Relaxed crystal structures

Sr12Ni2Sn3 (I4/mmm), relaxed in r2SCAN:
{"group": "I4/mmm", "cell": {"a": 10.661, "c": 11.144}, "sites": [["Sr", "8h", 0.3103, 0.3103, 0], ["Sr", "16n", 0, 0.2517, 0.1963], ["Ni", "4e", 0, 0, 0.3982], ["Sn", "2a", 0, 0, 0], ["Sn", "4c", 0, 0.5, 0]]}

Y12Ni2Sn3 (I4/mmm), relaxed in r2SCAN:
{"group": "I4/mmm", "cell": {"a": 9.638, "c": 10.16}, "sites": [["Y", "8h", 0.3155, 0.3155, 0], ["Y", "16n", 0, 0.2492, 0.2007], ["Ni", "4e", 0, 0, 0.3606], ["Sn", "2a", 0, 0, 0], ["Sn", "4c", 0, 0.5, 0]]}

Ce12Ni2Sn3 (I4/mmm), relaxed in r2SCAN:
{"group": "I4/mmm", "cell": {"a": 9.419, "c": 10.261}, "sites": [["Ce", "8h", 0.2616, 0.2616, 0], ["Ce", "16n", 0, 0.257, 0.2443], ["Ni", "4e", 0, 0, 0.3875], ["Sn", "2a", 0, 0, 0], ["Sn", "4c", 0, 0.5, 0]]}

Ca12Ni2Sb3 (I4/mmm), relaxed in r2SCAN:
{"group": "I4/mmm", "cell": {"a": 9.927, "c": 10.416}, "sites": [["Ca", "8h", 0.3103, 0.3103, 0], ["Ca", "16n", 0, 0.2464, 0.2059], ["Ni", "4e", 0, 0, 0.3898], ["Sb", "2a", 0, 0, 0], ["Sb", "4c", 0, 0.5, 0]]}

Mg12Ni2Sn3 (I4/mmm), relaxed in r2SCAN:
{"group": "I4/mmm", "cell": {"a": 8.919, "c": 8.868}, "sites": [["Mg", "8h", 0.3096, 0.3096, 0], ["Mg", "16n", 0, 0.2523, 0.2163], ["Ni", "4e", 0, 0, 0.3665], ["Sn", "2a", 0, 0, 0], ["Sn", "4c", 0, 0.5, 0]]}

Mg13Ni2Sn2 (Immm), relaxed in r2SCAN:
{"group": "Immm", "cell": {"a": 9.166, "b": 8.928, "c": 8.697}, "sites": [["Mg", "8n", 0.312, 0.1883, 0], ["Mg", "8m", 0.2501, 0, 0.2882], ["Mg", "8l", 0, 0.2455, 0.2162], ["Ni", "4j", 0.5, 0, 0.1382], ["Sn", "2d", 0.5, 0, 0.5], ["Mg", "2c", 0.5, 0.5, 0], ["Sn", "2a", 0, 0, 0]]}
